Relaxed structures: HfS2Br2

Sheets with different numbers of (001) layers were taken from layered HfS2Br2, stacked as in the bulk. Indices refer to the conventional cell of the ordered crystal (C2/m). Each sheet stands free in vacuum, and its atoms and in-plane lattice relaxed.

HfS2Br2 (C2/m), relaxed in SCAN+rVV10 (VASP):
{"group": "C2/m", "cell": {"a": 6.666, "b": 11.932, "c": 6.891, "beta": 110.72}, "sites": [["Br", "8j", 0.2339, 0.2078, 0.7573], ["Hf", "4g", 0, 0.1397, 0], ["S", "4i", 0.1324, 0, 0.308], ["S", "4i", 0.1889, 0.5, 0.8829]]}

A sheet of HfS2Br2 (C2/m), 1 layer, relaxed in HSE06+D3 (VASP):
10
Lattice="6.852 -0.0322 0 -3.2617 5.8684 0 0 0 16.9977" pbc="T T F"
S -0.076 0.136 6.528
Br 2.431 2.764 6.912
Br -0.04 5.231 6.912
S -0.868 1.562 7.765
Hf 1.463 0.813 8.499
Hf 2.127 5.023 8.499
S -2.394 4.307 9.232
Br 3.63 0.605 10.086
Br 1.159 3.073 10.086
S -3.186 5.732 10.469

A sheet of HfS2Br2 (C2/m), 1 layer, relaxed in rev-vdW-DF2 (Quantum ESPRESSO):
10
Lattice="6.8678 -0.0191 0 -3.258 5.8617 0 0 0 16.9977" pbc="T T F"
S -0.073 0.131 6.505
Br 2.472 2.755 6.902
Br -0.035 5.197 6.902
S -0.883 1.588 7.768
Hf 1.469 0.816 8.499
Hf 2.141 5.026 8.499
S -2.375 4.274 9.23
Br 3.645 0.645 10.095
Br 1.138 3.088 10.095
S -3.185 5.73 10.493

A sheet of HfS2Br2 (C2/m), 1 layer, relaxed in r2SCAN+D3(BJ) (VASP):
10
Lattice="6.8504 -0.023 0 -3.253 5.8528 0 0 0 16.9977" pbc="T T F"
S -0.074 0.133 6.52
Br 2.456 2.746 6.912
Br -0.032 5.194 6.912
S -0.873 1.57 7.759
Hf 1.464 0.814 8.499
Hf 2.133 5.016 8.499
S -2.38 4.283 9.238
Br 3.629 0.636 10.086
Br 1.142 3.084 10.086
S -3.179 5.719 10.477

A sheet of HfS2Br2 (C2/m), 1 layer, relaxed in SCAN+rVV10 (VASP):
10
Lattice="6.8288 -0.0271 0 -3.2463 5.8408 0 0 0 16.9977" pbc="T T F"
S -0.078 0.14 6.526
Br 2.438 2.743 6.914
Br -0.034 5.191 6.914
S -0.874 1.573 7.774
Hf 1.457 0.81 8.499
Hf 2.125 5.004 8.499
S -2.372 4.268 9.224
Br 3.616 0.622 10.084
Br 1.145 3.071 10.084
S -3.169 5.701 10.472

A sheet of HfS2Br2 (C2/m), 2 layers, relaxed in HSE06+D3 (VASP):
20
Lattice="6.8503 -0.028 0 -3.2572 5.8604 0 0 0 23.4321" pbc="T T F"
S -0.073 0.132 6.392
Br 2.437 2.76 6.775
Br -0.037 5.22 6.775
S -0.867 1.56 7.625
Hf 1.463 0.812 8.361
Hf 2.132 5.019 8.361
S -2.389 4.298 9.106
Br 3.63 0.615 9.937
Br 1.154 3.075 9.937
S -3.184 5.728 10.335
S -1.287 2.315 13.097
Br 2.008 1.539 13.495
Br 1.226 4.94 13.495
S -2.081 3.745 14.326
Hf 4.175 1.343 15.071
Hf 0.249 2.996 15.071
S -0.346 0.623 15.807
Br 2.418 2.795 16.657
Br -0.057 5.255 16.657
S -1.14 2.05 17.04

A sheet of HfS2Br2 (C2/m), 2 layers, relaxed in rev-vdW-DF2 (Quantum ESPRESSO):
20
Lattice="6.8706 -0.0101 0 -3.2517 5.8504 0 0 0 23.4321" pbc="T T F"
S -0.074 0.133 6.488
Br 2.479 2.759 6.885
Br -0.033 5.191 6.885
S -0.886 1.594 7.746
Hf 1.464 0.823 8.48
Hf 2.147 5.031 8.48
S -2.373 4.27 9.23
Br 3.641 0.672 10.06
Br 1.126 3.103 10.06
S -3.187 5.734 10.485
S -1.275 2.295 12.947
Br 2.019 1.497 13.372
Br 1.282 4.916 13.372
S -2.089 3.759 14.202
Hf 4.195 1.346 14.952
Hf 0.261 2.988 14.952
S -0.325 0.585 15.686
Br 2.441 2.828 16.547
Br -0.071 5.26 16.547
S -1.137 2.046 16.944

A sheet of HfS2Br2 (C2/m), 2 layers, relaxed in r2SCAN+D3(BJ) (VASP):
20
Lattice="6.8502 -0.0152 0 -3.2463 5.8407 0 0 0 23.4321" pbc="T T F"
S -0.076 0.136 6.494
Br 2.461 2.75 6.885
Br -0.031 5.187 6.885
S -0.876 1.577 7.729
Hf 1.459 0.821 8.471
Hf 2.136 5.019 8.471
S -2.378 4.279 9.227
Br 3.623 0.657 10.043
Br 1.133 3.095 10.043
S -3.181 5.723 10.456
S -1.274 2.293 12.976
Br 2.018 1.503 13.39
Br 1.262 4.905 13.39
S -2.077 3.737 14.205
Hf 4.182 1.339 14.961
Hf 0.259 2.981 14.961
S -0.333 0.598 15.703
Br 2.426 2.814 16.547
Br -0.066 5.251 16.547
S -1.133 2.039 16.938

A sheet of HfS2Br2 (C2/m), 2 layers, relaxed in SCAN+rVV10 (VASP):
20
Lattice="6.8256 -0.0225 0 -3.241 5.8311 0 0 0 23.4321" pbc="T T F"
S -0.086 0.155 6.463
Br 2.441 2.761 6.853
Br -0.049 5.193 6.853
S -0.887 1.596 7.702
Hf 1.442 0.836 8.435
Hf 2.113 5.025 8.435
S -2.385 4.291 9.192
Br 3.598 0.67 10.012
Br 1.116 3.107 10.012
S -3.191 5.742 10.416
S -1.257 2.261 13.016
Br 2.021 1.479 13.42
Br 1.262 4.873 13.42
S -2.063 3.711 14.24
Hf 4.176 1.312 14.997
Hf 0.265 2.955 14.997
S -0.32 0.575 15.73
Br 2.426 2.787 16.58
Br -0.063 5.219 16.58
S -1.121 2.017 16.97
